Relaxed structures from a DFT study of an O vacancy near the interface of SiO2 on the polar faces of 4H-SiC

They can include metastable forms and reference structures, such as a clean host or a free molecule. Learned potentials proposed many of the starting structures, and made any amorphous part.

A periodic cell (C91H8O62Si120), relaxed in r2SCAN:
281
Lattice="11.0972 0 0 -0.4268 11.089 0 -0.8096 0.6209 25.9901" pbc="T T T"
C 3.989 4.639 0.45
C 4.895 1.646 0.602
C 3.142 7.628 0.639
C 10.813 0.102 0.75
C 7.926 1.037 0.719
C 1.843 2.373 0.736
C 6.992 3.888 0.737
C 0.936 5.297 0.716
C 6.117 6.848 0.659
C 8.239 9.017 0.684
C 2.283 10.558 0.739
C 9.978 3.046 0.768
C 9.153 6.062 0.78
C 0.152 8.287 0.79
C 5.271 9.813 0.762
Si 3.581 2.903 1.195
Si 5.682 5.119 1.239
Si 2.715 5.852 1.163
Si 6.559 2.175 1.317
Si 7.816 7.309 1.32
Si 4.85 8.081 1.318
Si 1.863 8.82 1.337
Si 7.001 10.317 1.252
Si 4.002 11.048 1.331
Si 1.422 0.655 1.362
Si 0.57 3.574 1.369
Si 8.699 4.315 1.359
Si -0.26 6.582 1.414
Si 9.947 9.491 1.364
Si 9.599 1.36 1.48
C 3.588 2.898 3.135
C 2.72 5.841 3.115
C 1.439 0.665 3.243
C 6.564 2.15 3.209
C 0.589 3.605 3.247
C 8.704 4.354 3.236
C 5.692 5.106 3.158
C 7.845 7.312 3.208
C 4.855 8.069 3.201
C 1.876 8.805 3.222
C 9.97 9.516 3.245
C 7.007 10.309 3.174
C 4.008 11.038 3.215
C 9.573 1.385 3.315
C -0.25 6.568 3.269
Si 6.144 0.428 3.84
Si 3.157 1.178 3.835
Si 5.279 3.385 3.817
Si 2.312 4.123 3.805
Si 7.405 5.589 3.828
Si 4.422 6.337 3.805
Si 1.468 7.07 3.838
Si 6.567 8.567 3.82
Si 3.582 9.307 3.847
Si 0.183 1.893 3.906
Si 8.269 2.631 3.869
Si 10.415 4.841 3.873
Si 9.553 7.799 3.871
Si 0.591 10.024 3.869
Si 8.699 10.748 3.884
C 6.149 0.417 5.737
C 3.163 1.172 5.743
C 5.29 3.38 5.724
C 2.321 4.124 5.72
C 7.418 5.593 5.726
C 4.433 6.342 5.713
C 1.472 7.072 5.736
C 6.571 8.564 5.722
C 3.588 9.304 5.745
C 0.18 1.896 5.782
C 8.275 2.631 5.753
C 10.421 4.848 5.755
C 9.563 7.805 5.756
C 0.6 10.029 5.764
C 8.703 10.754 5.767
Si 5.709 5.109 6.348
Si 1.462 0.668 6.394
Si 9.558 1.395 6.376
Si 6.565 2.138 6.364
Si 3.593 2.892 6.374
Si 0.619 3.628 6.371
Si 8.706 4.36 6.36
Si 2.743 5.843 6.371
Si -0.237 6.577 6.362
Si 7.844 7.325 6.351
Si 4.865 8.066 6.359
Si 1.889 8.798 6.38
Si 9.99 9.53 6.389
Si 6.995 10.277 6.384
Si 4.018 11.027 6.378
C 8.717 4.359 8.24
C 5.713 5.113 8.235
C -0.226 6.583 8.24
C 7.849 7.333 8.229
C 1.467 0.672 8.286
C 9.563 1.394 8.251
C 6.567 2.129 8.251
C 3.6 2.888 8.277
C 0.631 3.63 8.252
C 2.746 5.843 8.272
C 4.873 8.066 8.258
C 1.895 8.799 8.273
C 9.998 9.537 8.275
C 7 10.282 8.278
C 4.021 11.023 8.278
Si 10.027 3.109 8.848
Si 6.981 3.861 8.833
Si 9.15 6.116 8.823
Si 7.862 0.92 8.91
Si 4.87 1.655 8.934
Si 1.898 2.404 8.922
Si 4.021 4.611 8.914
Si 1.041 5.348 8.908
Si 6.151 6.833 8.883
Si 3.176 7.567 8.914
Si 0.186 8.303 8.898
Si 8.284 9.048 8.898
Si 5.296 9.786 8.917
Si 2.32 10.525 8.913
Si -0.676 11.269 8.904
C 10.047 3.099 10.713
C 6.98 3.853 10.686
C 9.156 6.123 10.674
C 7.872 0.926 10.823
C 1.902 2.414 10.832
C 4.031 4.613 10.825
C 1.047 5.346 10.823
C 6.159 6.833 10.783
C 3.186 7.57 10.825
C 0.188 8.299 10.791
C 8.29 9.049 10.796
C 5.304 9.788 10.825
C 2.323 10.528 10.806
C -0.673 11.278 10.799
C 4.873 1.655 10.867
Si 8.727 4.358 11.107
Si 1.468 0.679 11.415
Si 5.766 5.096 11.391
Si -0.262 6.565 11.402
Si 7.876 7.303 11.391
Si 1.892 8.802 11.426
Si 10.009 9.547 11.4
Si 7.016 10.283 11.443
Si 9.582 1.429 11.455
Si 6.601 2.168 11.451
Si 3.595 2.906 11.507
Si 0.601 3.627 11.466
Si 2.759 5.846 11.466
Si 4.897 8.064 11.467
Si 4.019 11.003 11.484
C 8.74 4.343 12.832
C 1.478 0.682 13.274
C 5.815 5.084 13.272
C -0.284 6.538 13.305
C 7.9 7.275 13.289
C 1.88 8.801 13.305
C 10.018 9.563 13.272
C 7.023 10.284 13.334
C 9.586 1.457 13.438
C 6.621 2.182 13.384
C 0.568 3.633 13.431
C 2.784 5.862 13.381
C 4.921 8.059 13.413
C 4.026 10.986 13.413
C 3.584 2.927 13.476
Si 7.635 5.443 13.805
Si 8.356 2.884 13.889
Si 10.194 4.799 13.864
Si 4.561 6.304 13.937
Si 1.42 7.078 13.913
Si 9.596 7.819 13.854
Si 0.62 10.05 13.898
Si 8.731 10.781 13.94
Si 6.178 0.435 13.976
Si 3.167 1.152 13.972
Si 0.228 1.878 14.006
Si 5.353 3.417 13.971
Si 6.665 8.532 13.975
Si 3.561 9.221 14.043
Si 2.251 4.201 14.08
C 8.716 4.412 15.159
H 1.257 7.15 15.362
O 9.543 7.947 15.485
O 0.677 10.217 15.546
O 6.11 0.457 15.596
O 2.968 1.03 15.604
O 5.539 3.631 15.601
O 4.827 6.172 15.565
O 6.997 8.57 15.609
O 8.742 10.523 15.574
O 0.439 1.663 15.667
O 2.017 4.478 15.711
O 3.343 8.952 15.664
Si 8.498 9.01 16.144
Si 1.543 0.55 16.236
H 8.694 4.452 16.245
Si 5.235 4.924 16.532
H 10.434 1.759 17.112
Si 2.45 5.139 17.146
O 2.484 6.756 17.105
Si 3.111 8.256 17.127
Si 6.269 0.76 17.163
O 7.493 1.796 17.369
O 3.937 4.578 17.43
O 4.924 1.468 17.745
O 6.34 5.289 17.652
O 8.789 8.952 17.708
O 4.576 8.195 17.797
O 1.251 11.512 17.836
O 6.12 10.412 17.88
O 10.065 1.529 17.977
O 2.12 9.112 18.084
Si 8.664 2.156 18.431
O 1.609 4.634 18.437
O 8.805 3.777 18.58
Si 5.622 9.069 18.649
O 9.029 6.492 18.756
Si 8.436 7.994 18.958
O 6.82 8.058 19.048
Si 1.52 10.342 18.954
Si 4.631 2.227 19.152
O 3.078 2.625 19.328
Si 5.966 5.044 19.255
O 5.585 3.483 19.407
Si 8.79 5.084 19.545
H 4.906 5.929 19.728
O 0.114 10.038 19.683
O 8.237 1.441 19.822
Si 1.998 3.74 19.756
O 4.905 9.55 20.004
O 7.298 5.241 20.159
O 2.565 10.697 20.162
O 5.062 1.162 20.281
O 0.634 3.036 20.276
O 9.072 8.63 20.287
O 9.887 4.886 20.716
Si 4.116 10.779 20.672
Si -0.951 9.694 20.849
O 2.577 4.617 21.026
Si 8.745 1.179 21.328
Si -0.412 3.628 21.375
O 9.325 10.988 21.386
O 9.612 2.489 21.756
O 1.239 6.644 21.923
O -0.155 8.958 22.061
O 4.554 10.707 22.231
O 7.408 0.967 22.253
Si 1.847 5.192 22.39
O 0.518 4.205 22.608
Si 0.242 7.582 22.788
Si 5.646 11.577 23.075
O 9.986 6.752 23.168
O 5.225 1.644 23.806
O 3.914 3.706 24.119
O 8.813 4.449 24.081
O 1.104 7.863 24.139
O 4.946 5.988 24.216
O 2.599 1.545 24.327
O 9.734 2.019 24.311
O 3.883 8.195 24.251
O 6.616 8.245 24.253
O 2.325 10.095 24.31
O 8.674 10.355 24.322
O 6.135 10.681 24.318
O -0.042 11.226 24.318
Si 3.482 5.209 24.438
Si 9.58 5.861 24.45
Si 4.027 2.226 24.7
Si 5.258 7.491 24.778
Si 2.405 8.562 24.794
Si 7.272 9.662 24.822
Si 1.457 11.306 24.887
Si 9.592 11.611 24.877
Si 8.771 3.114 25.033
O 7.419 2.135 25.312
O -0.108 5.637 25.275
O 8.543 6.767 25.32
H 0.942 3.003 25.631
H 6.208 4.492 25.631
H -0.675 8.864 25.685
H 4.435 10.44 25.659

A periodic cell (C91H8O62Si120, charge +1, net moment 1 μB), relaxed in r2SCAN:
281
Lattice="11.0972 0 0 -0.4268 11.089 0 -0.8096 0.6209 25.9901" pbc="T T T"
C 4.917 1.666 0.596
C 4.052 4.652 0.555
C 3.167 7.63 0.641
C 10.839 0.121 0.749
C 7.952 1.053 0.723
C 1.876 2.389 0.748
C 0.969 5.305 0.724
C 6.155 6.872 0.689
C 8.262 9.044 0.684
C 2.308 10.566 0.74
C 10.008 3.061 0.775
C 7.027 3.905 0.767
C 9.181 6.078 0.791
C 0.176 8.299 0.79
C 5.294 9.826 0.771
Si 3.605 2.886 1.247
Si 2.731 5.879 1.206
Si 6.588 2.186 1.33
Si 5.761 5.155 1.324
Si 7.858 7.338 1.34
Si 4.873 8.1 1.339
Si 1.885 8.83 1.345
Si 7.024 10.334 1.27
Si 4.023 11.056 1.338
Si 1.447 0.665 1.37
Si 0.597 3.585 1.383
Si 8.739 4.33 1.384
Si -0.232 6.596 1.427
Si 9.973 9.51 1.368
Si 9.624 1.374 1.489
C 2.744 5.852 3.133
C 1.462 0.675 3.247
C 6.586 2.16 3.216
C 3.614 2.906 3.158
C 5.725 5.122 3.199
C 7.872 7.328 3.22
C 4.876 8.08 3.212
C 1.899 8.814 3.226
C 9.993 9.529 3.247
C 7.028 10.321 3.183
C 4.029 11.05 3.218
C 9.596 1.396 3.32
C 0.614 3.615 3.255
C 8.732 4.366 3.252
C -0.226 6.579 3.277
Si 5.306 3.391 3.843
Si 2.332 4.132 3.826
Si 4.444 6.354 3.832
Si 6.59 8.58 3.836
Si 6.165 0.438 3.854
Si 3.177 1.182 3.854
Si 0.204 1.901 3.918
Si 8.293 2.64 3.883
Si 10.441 4.852 3.89
Si 7.442 5.605 3.857
Si 1.488 7.083 3.856
Si 9.578 7.813 3.885
Si 3.602 9.319 3.859
Si 0.611 10.035 3.877
Si 8.721 10.759 3.895
C 6.166 0.424 5.744
C 5.31 3.387 5.737
C 2.34 4.131 5.731
C 7.44 5.603 5.742
C 4.451 6.35 5.727
C 1.489 7.08 5.744
C 6.588 8.572 5.731
C 3.18 1.178 5.752
C 0.197 1.903 5.788
C 8.292 2.638 5.761
C 10.44 4.856 5.764
C 9.582 7.814 5.764
C 3.605 9.312 5.751
C 0.617 10.036 5.768
C 8.721 10.761 5.772
Si 1.477 0.674 6.404
Si 9.575 1.401 6.386
Si 6.583 2.143 6.378
Si 3.61 2.898 6.388
Si 0.636 3.634 6.383
Si 8.725 4.366 6.374
Si 5.728 5.117 6.364
Si 2.759 5.85 6.385
Si -0.22 6.585 6.375
Si 7.863 7.335 6.366
Si 4.883 8.075 6.373
Si 1.904 8.806 6.39
Si 10.007 9.538 6.4
Si 7.012 10.285 6.395
Si 4.034 11.033 6.39
C 8.729 4.363 8.248
C 5.726 5.117 8.243
C -0.214 6.588 8.247
C 7.861 7.338 8.238
C 1.478 0.676 8.29
C 9.575 1.397 8.256
C 6.58 2.133 8.258
C 3.612 2.891 8.283
C 0.643 3.634 8.258
C 2.758 5.848 8.279
C 4.886 8.071 8.264
C 1.906 8.804 8.277
C 10.01 9.541 8.281
C 7.013 10.286 8.284
C 4.034 11.027 8.284
Si 6.992 3.864 8.843
Si 9.161 6.12 8.833
Si 7.873 0.924 8.92
Si 4.882 1.657 8.942
Si 1.909 2.407 8.928
Si 10.038 3.112 8.855
Si 4.033 4.614 8.921
Si 1.051 5.352 8.915
Si 6.163 6.837 8.894
Si 3.188 7.573 8.92
Si 0.197 8.307 8.906
Si 8.296 9.052 8.908
Si 5.308 9.79 8.925
Si 2.331 10.529 8.92
Si -0.665 11.272 8.912
C 10.05 3.099 10.715
C 6.985 3.852 10.693
C 9.162 6.123 10.681
C 7.878 0.926 10.829
C 1.908 2.413 10.832
C 4.039 4.613 10.827
C 1.052 5.347 10.823
C 6.166 6.834 10.79
C 3.193 7.573 10.825
C 0.194 8.3 10.796
C 8.297 9.049 10.801
C 5.31 9.788 10.829
C 2.327 10.528 10.807
C -0.668 11.278 10.803
C 4.881 1.654 10.87
Si 8.732 4.358 11.114
Si 1.473 0.679 11.418
Si 5.771 5.096 11.4
Si -0.257 6.565 11.407
Si 7.882 7.303 11.399
Si 1.898 8.803 11.429
Si 10.014 9.547 11.407
Si 7.022 10.282 11.448
Si 9.587 1.429 11.461
Si 6.606 2.167 11.46
Si 3.602 2.904 11.504
Si 0.603 3.625 11.462
Si 2.765 5.849 11.46
Si 4.902 8.064 11.472
Si 4.022 11.001 11.486
C 8.739 4.34 12.838
C 1.478 0.679 13.275
C 5.816 5.082 13.282
C -0.283 6.536 13.31
C 7.902 7.273 13.296
C 1.881 8.798 13.306
C 10.018 9.56 13.278
C 7.024 10.279 13.336
C 9.585 1.454 13.442
C 6.62 2.176 13.395
C 0.566 3.627 13.415
C 2.785 5.861 13.364
C 4.92 8.056 13.417
C 4.021 10.981 13.409
C 3.585 2.921 13.466
Si 7.638 5.44 13.813
Si 8.357 2.88 13.896
Si 10.197 4.795 13.864
Si 4.555 6.3 13.935
Si 1.423 7.074 13.907
Si 9.598 7.817 13.863
Si 0.62 10.046 13.897
Si 8.731 10.779 13.945
Si 6.173 0.424 13.97
Si 3.166 1.149 13.971
Si 0.227 1.876 14.002
Si 5.349 3.413 13.973
Si 2.251 4.195 14.038
Si 6.664 8.528 13.977
Si 3.559 9.216 14.047
C 8.721 4.409 15.163
H 1.267 7.145 15.355
O 9.54 7.948 15.496
O 0.676 10.212 15.546
O 6.072 0.402 15.588
O 2.962 1.03 15.605
O 5.508 3.623 15.609
O 4.785 6.164 15.57
O 6.988 8.565 15.613
O 8.735 10.521 15.58
O 0.432 1.661 15.666
O 2.006 4.479 15.656
O 3.338 8.936 15.671
Si 8.487 9.008 16.146
Si 1.536 0.546 16.229
H 8.702 4.449 16.249
Si 5.186 4.913 16.533
Si 6.235 0.724 17.144
H 10.407 1.722 17.085
Si 2.402 5.13 17.088
O 2.437 6.745 17.121
Si 3.082 8.241 17.129
O 7.463 1.76 17.312
O 3.879 4.571 17.429
O 4.901 1.45 17.728
O 6.279 5.277 17.666
O 8.752 8.952 17.718
O 4.534 8.175 17.83
O 1.224 11.504 17.833
O 6.076 10.395 17.896
O 10.034 1.512 17.955
O 2.087 9.1 18.081
O 1.479 4.541 18.29
Si 8.619 2.123 18.378
O 8.733 3.745 18.529
O 8.952 6.463 18.703
Si 5.58 9.058 18.674
Si 8.396 7.973 18.948
Si 1.483 10.328 18.943
Si 4.572 2.2 19.123
O 6.786 8.059 19.081
O 2.994 2.545 19.238
Si 5.889 5.035 19.26
O 5.469 3.486 19.422
Si 8.708 5.056 19.478
Si 1.876 3.634 19.575
H 4.855 5.942 19.747
O 0.073 10.023 19.669
O 8.174 1.411 19.77
O 4.872 9.548 20.037
O 7.24 5.202 20.146
O 0.536 2.95 20.175
O 2.512 10.674 20.172
O 4.991 1.158 20.277
O 9.08 8.549 20.286
O 9.827 4.845 20.634
Si 4.06 10.774 20.682
O 2.455 4.613 20.793
Si -0.991 9.669 20.826
Si 8.666 1.13 21.273
Si -0.52 3.553 21.257
O 9.244 10.943 21.34
O 9.532 2.438 21.721
O 1.168 6.684 21.803
Si 1.648 5.173 22.061
O -0.184 8.989 22.075
O 7.343 0.947 22.213
O 4.478 10.739 22.255
O 0.433 4.174 22.468
Si 0.226 7.611 22.774
Si 5.597 11.6 23.068
O 10.003 6.75 23.172
O 5.222 1.727 23.783
O 3.769 3.749 24.117
O 8.836 4.462 24.087
O 1.174 7.817 24.075
O 2.608 1.524 24.314
O 9.785 2.051 24.312
O 5.073 5.971 24.297
O 3.909 8.127 24.259
O 6.642 8.291 24.258
O 2.347 10.07 24.319
O 8.663 10.417 24.309
O 6.106 10.718 24.319
O -0.027 11.208 24.322
Si 9.597 5.871 24.464
Si 4.006 2.237 24.696
Si 3.727 5.19 24.754
Si 5.32 7.529 24.82
Si 2.433 8.537 24.791
Si 7.273 9.725 24.825
Si 1.472 11.284 24.89
Si 9.616 11.637 24.877
Si 8.804 3.128 25.04
O 7.452 2.145 25.313
O -0.082 5.663 25.28
O 8.551 6.772 25.328
H 0.987 3.018 25.642
H 6.277 4.52 25.663
H -0.655 8.876 25.684
H 4.457 10.45 25.668

A periodic cell (C91H8O62Si120, charge +1, net moment 1 μB), relaxed in r2SCAN:
281
Lattice="11.0972 0 0 -0.4268 11.089 0 -0.8096 0.6209 25.9901" pbc="T T T"
C 4.903 1.657 0.613
C 6.131 6.816 0.616
C 3.141 7.607 0.643
C 10.827 0.101 0.747
C 7.939 1.038 0.721
C 7.009 3.887 0.745
C 0.939 5.292 0.731
C 8.239 9.026 0.668
C 2.299 10.55 0.738
C 1.861 2.367 0.761
C 9.996 3.045 0.774
C 4.001 4.618 0.847
C 9.163 6.064 0.766
C 0.159 8.284 0.786
C 5.28 9.801 0.759
Si 2.692 5.861 1.239
Si 6.576 2.175 1.329
Si 3.583 2.863 1.295
Si 5.728 5.113 1.306
Si 7.831 7.309 1.305
Si 4.858 8.064 1.309
Si 1.867 8.815 1.344
Si 7.008 10.317 1.264
Si 4.013 11.037 1.337
Si 1.434 0.647 1.372
Si 0.583 3.568 1.386
Si 8.72 4.315 1.365
Si -0.256 6.581 1.42
Si 9.954 9.492 1.361
Si 9.611 1.357 1.486
C 6.575 2.146 3.215
C 3.595 2.871 3.202
C 8.718 4.352 3.239
C 5.722 5.107 3.205
C 2.717 5.843 3.17
C 7.852 7.31 3.195
C 4.867 8.055 3.191
C 1.883 8.799 3.224
C 9.976 9.513 3.241
C 7.014 10.305 3.176
C 4.018 11.03 3.218
C 1.449 0.656 3.25
C 9.584 1.381 3.317
C 0.601 3.6 3.259
C -0.246 6.566 3.272
Si 5.295 3.377 3.848
Si 2.317 4.113 3.841
Si 4.434 6.334 3.83
Si 6.576 8.562 3.822
Si 3.593 9.297 3.849
Si 6.154 0.423 3.85
Si 3.163 1.155 3.87
Si 0.192 1.886 3.917
Si 8.282 2.628 3.878
Si 10.427 4.837 3.885
Si 7.43 5.591 3.85
Si 1.464 7.075 3.865
Si 9.557 7.798 3.873
Si 0.596 10.019 3.876
Si 8.707 10.745 3.89
C 6.157 0.413 5.742
C 5.302 3.375 5.742
C 2.329 4.118 5.741
C 7.434 5.593 5.738
C 4.442 6.338 5.727
C 6.578 8.559 5.721
C 3.597 9.296 5.744
C 3.17 1.159 5.763
C 0.189 1.891 5.789
C 8.285 2.628 5.757
C 10.43 4.845 5.761
C 1.474 7.072 5.751
C 9.568 7.802 5.755
C 0.606 10.023 5.767
C 8.711 10.75 5.768
Si 1.467 0.661 6.407
Si 9.566 1.391 6.383
Si 6.576 2.132 6.376
Si 3.602 2.884 6.39
Si 0.625 3.622 6.384
Si 8.717 4.356 6.371
Si 5.721 5.107 6.361
Si 2.749 5.841 6.385
Si -0.234 6.575 6.372
Si 7.853 7.324 6.361
Si 4.875 8.062 6.368
Si 1.895 8.796 6.389
Si 9.996 9.526 6.395
Si 7.003 10.272 6.39
Si 4.027 11.017 6.39
C 8.724 4.355 8.246
C 5.721 5.11 8.242
C -0.222 6.581 8.245
C 7.855 7.331 8.235
C 1.472 0.667 8.292
C 9.57 1.389 8.254
C 6.576 2.124 8.257
C 3.607 2.882 8.284
C 0.636 3.626 8.258
C 2.752 5.841 8.279
C 4.881 8.063 8.261
C 1.901 8.798 8.277
C 10.004 9.533 8.278
C 7.008 10.277 8.281
C 4.03 11.017 8.284
Si 6.987 3.856 8.84
Si 9.155 6.113 8.83
Si 7.869 0.916 8.916
Si 4.879 1.649 8.94
Si 1.903 2.399 8.927
Si 10.032 3.105 8.853
Si 4.029 4.607 8.918
Si 1.045 5.346 8.912
Si 6.158 6.831 8.891
Si 3.184 7.567 8.917
Si 0.192 8.301 8.904
Si 8.291 9.044 8.905
Si 5.304 9.782 8.924
Si 2.327 10.522 8.92
Si -0.671 11.264 8.911
C 10.048 3.095 10.713
C 6.984 3.849 10.691
C 9.16 6.12 10.679
C 7.877 0.922 10.827
C 1.906 2.409 10.831
C 4.038 4.61 10.823
C 1.05 5.344 10.82
C 6.165 6.831 10.788
C 3.193 7.572 10.821
C 0.194 8.297 10.795
C 8.296 9.045 10.799
C 5.31 9.785 10.828
C 2.328 10.525 10.809
C -0.669 11.274 10.803
C 4.881 1.649 10.868
Si 8.731 4.355 11.11
Si 1.472 0.676 11.417
Si 5.77 5.094 11.395
Si -0.258 6.563 11.404
Si 7.881 7.301 11.397
Si 1.898 8.801 11.428
Si 10.014 9.543 11.405
Si 7.022 10.279 11.445
Si 9.586 1.426 11.458
Si 6.606 2.165 11.456
Si 3.603 2.9 11.498
Si 0.602 3.622 11.458
Si 2.765 5.848 11.452
Si 4.901 8.063 11.47
Si 4.024 10.999 11.487
C 8.742 4.341 12.835
C 1.482 0.679 13.275
C 5.819 5.083 13.278
C -0.281 6.536 13.308
C 7.904 7.274 13.296
C 1.885 8.799 13.307
C 10.021 9.56 13.277
C 7.028 10.28 13.333
C 9.588 1.455 13.438
C 6.623 2.179 13.391
C 0.57 3.628 13.412
C 2.79 5.864 13.354
C 4.923 8.06 13.415
C 4.029 10.984 13.415
C 3.59 2.921 13.459
Si 7.64 5.441 13.809
Si 8.36 2.881 13.892
Si 10.2 4.795 13.861
Si 4.559 6.304 13.928
Si 1.427 7.072 13.902
Si 9.6 7.817 13.862
Si 0.623 10.047 13.899
Si 8.735 10.78 13.939
Si 6.184 0.429 13.97
Si 3.17 1.151 13.969
Si 0.23 1.877 14
Si 5.352 3.416 13.969
Si 2.26 4.197 14.02
Si 6.667 8.53 13.976
Si 3.563 9.221 14.049
C 8.724 4.409 15.16
H 1.273 7.139 15.351
O 9.542 7.95 15.495
O 0.682 10.215 15.548
O 6.124 0.426 15.592
O 2.968 1.036 15.604
O 5.51 3.633 15.606
O 2.039 4.491 15.635
O 4.797 6.177 15.564
O 6.992 8.573 15.613
O 8.741 10.528 15.575
O 0.436 1.664 15.665
O 3.346 8.957 15.676
Si 8.492 9.016 16.142
Si 1.542 0.551 16.228
H 8.706 4.45 16.246
Si 5.202 4.929 16.527
Si 6.277 0.755 17.147
H 10.435 1.732 17.098
Si 2.42 5.157 17.058
O 2.451 6.77 17.115
Si 3.089 8.269 17.137
O 7.506 1.786 17.349
O 3.896 4.608 17.433
O 4.94 1.5 17.699
O 6.309 5.292 17.651
O 8.762 8.977 17.713
O 1.663 0.429 17.834
O 4.538 8.214 17.847
O 6.091 10.428 17.913
O 10.075 1.54 17.978
O 2.09 9.116 18.097
O 1.469 4.543 18.222
Si 8.668 2.169 18.403
O 8.799 3.795 18.529
O 8.995 6.514 18.737
Si 5.594 9.089 18.687
Si 8.411 8.017 18.957
Si 1.501 10.356 18.957
Si 4.604 2.238 19.095
O 6.797 8.077 19.077
O 3.024 2.57 19.201
Si 5.942 5.065 19.248
O 5.487 3.528 19.428
Si 1.911 3.672 19.512
Si 8.771 5.094 19.495
H 4.925 5.987 19.749
O 0.099 10.067 19.706
O 8.233 1.505 19.819
O 7.289 5.215 20.145
O 4.905 9.578 20.063
O 5.031 1.195 20.244
O 0.601 2.995 20.172
O 2.549 10.712 20.17
O 9.065 8.635 20.29
O 9.896 4.893 20.649
O 2.528 4.715 20.653
Si 4.096 10.822 20.682
Si -0.985 9.723 20.85
Si 8.731 1.224 21.321
Si -0.41 3.624 21.279
O 9.277 11.01 21.381
O 9.641 2.51 21.757
O 1.224 6.761 21.775
Si 1.815 5.282 21.976
O -0.209 9 22.093
O 7.391 1.066 22.255
O 4.518 10.834 22.255
O 0.619 4.263 22.429
Si 0.216 7.609 22.756
Si 6.055 0.611 23.083
O 10.013 6.71 23.137
Si 3.759 5.258 23.578
O 5.23 1.833 23.783
O 5.147 5.99 23.96
O 8.839 4.445 24.08
O 1.121 7.804 24.087
O 3.725 3.821 24.198
O 3.823 8.002 24.221
O 6.578 8.335 24.214
O 2.639 1.518 24.317
O 9.781 2.036 24.314
O 2.35 10.043 24.327
O 8.658 10.406 24.304
O 6.109 10.782 24.32
O -0.017 11.21 24.319
Si 9.592 5.862 24.451
Si 4.003 2.283 24.73
Si 5.291 7.486 24.738
Si 2.387 8.504 24.802
Si 7.247 9.742 24.811
Si 1.485 11.277 24.888
Si 9.618 11.622 24.876
Si 8.801 3.114 25.041
O 7.448 2.133 25.313
O -0.1 5.659 25.282
O 8.53 6.767 25.296
H 6.218 4.503 25.639
H 0.994 3.007 25.655
H -0.671 8.861 25.68
H 4.444 10.441 25.656
